Relaxed crystal structures

Rb2HfF6 (P-3m1), relaxed in PBE0:
{"group": "P-3m1", "cell": {"a": 6.213, "c": 4.872}, "sites": [["Rb", "2d", "1/3", "2/3", 0.3135], ["Hf", "1a", 0, 0, 0], ["F", "6i", 0.1555, 0.8445, 0.7736]]}

BaHfF6 (Fm-3m), relaxed in PBE0:
{"group": "Fm-3m", "cell": {"a": 9.211}, "sites": [["Hf", "4a", 0, 0, 0], ["Ba", "4b", 0.5, 0.5, 0.5], ["F", "24e", 0.2178, 0, 0]]}

BaHfF6 (R-3), relaxed in PBE0:
{"group": "R-3", "cell": {"a": 7.519, "c": 7.567}, "sites": [["Hf", "3a", 0, 0, 0], ["Ba", "3b", 0, 0, 0.5], ["F", "18f", 0.1567, 0.2372, 0.1641]]}

RaHfF6 (Fm-3m), relaxed in PBE0:
{"group": "Fm-3m", "cell": {"a": 9.372}, "sites": [["Hf", "4a", 0, 0, 0], ["Ra", "4b", 0.5, 0.5, 0.5], ["F", "24e", 0.2141, 0, 0]]}

RaHfF6 (Fm-3m), relaxed in PBEsol:
{"group": "Fm-3m", "cell": {"a": 9.314}, "sites": [["Hf", "4a", 0, 0, 0], ["Ra", "4b", 0.5, 0.5, 0.5], ["F", "24e", 0.2151, 0, 0]]}

RbBrF6 (Fm-3m), relaxed in PBE0:
{"group": "Fm-3m", "cell": {"a": 9.4}, "sites": [["Br", "4a", 0, 0, 0], ["Rb", "4b", 0.5, 0.5, 0.5], ["F", "24e", 0.1977, 0, 0]]}

RaHfF6 (R-3), relaxed in PBE0:
{"group": "R-3", "cell": {"a": 7.671, "c": 7.699}, "sites": [["Hf", "3a", 0, 0, 0], ["Ra", "3b", 0, 0, 0.5], ["F", "18f", 0.1499, 0.2345, 0.1604]]}

RaHfF6 (P3m1), relaxed in PBE0:
{"group": "P3m1", "cell": {"a": 5.918, "c": 4.986}, "sites": [["Hf", "1a", 0, 0, 0], ["Ra", "1b", "1/3", "2/3", 0.3688], ["F", "3d", 0.169, 0.831, 0.802], ["F", "3d", 0.847, 0.153, 0.2509]]}
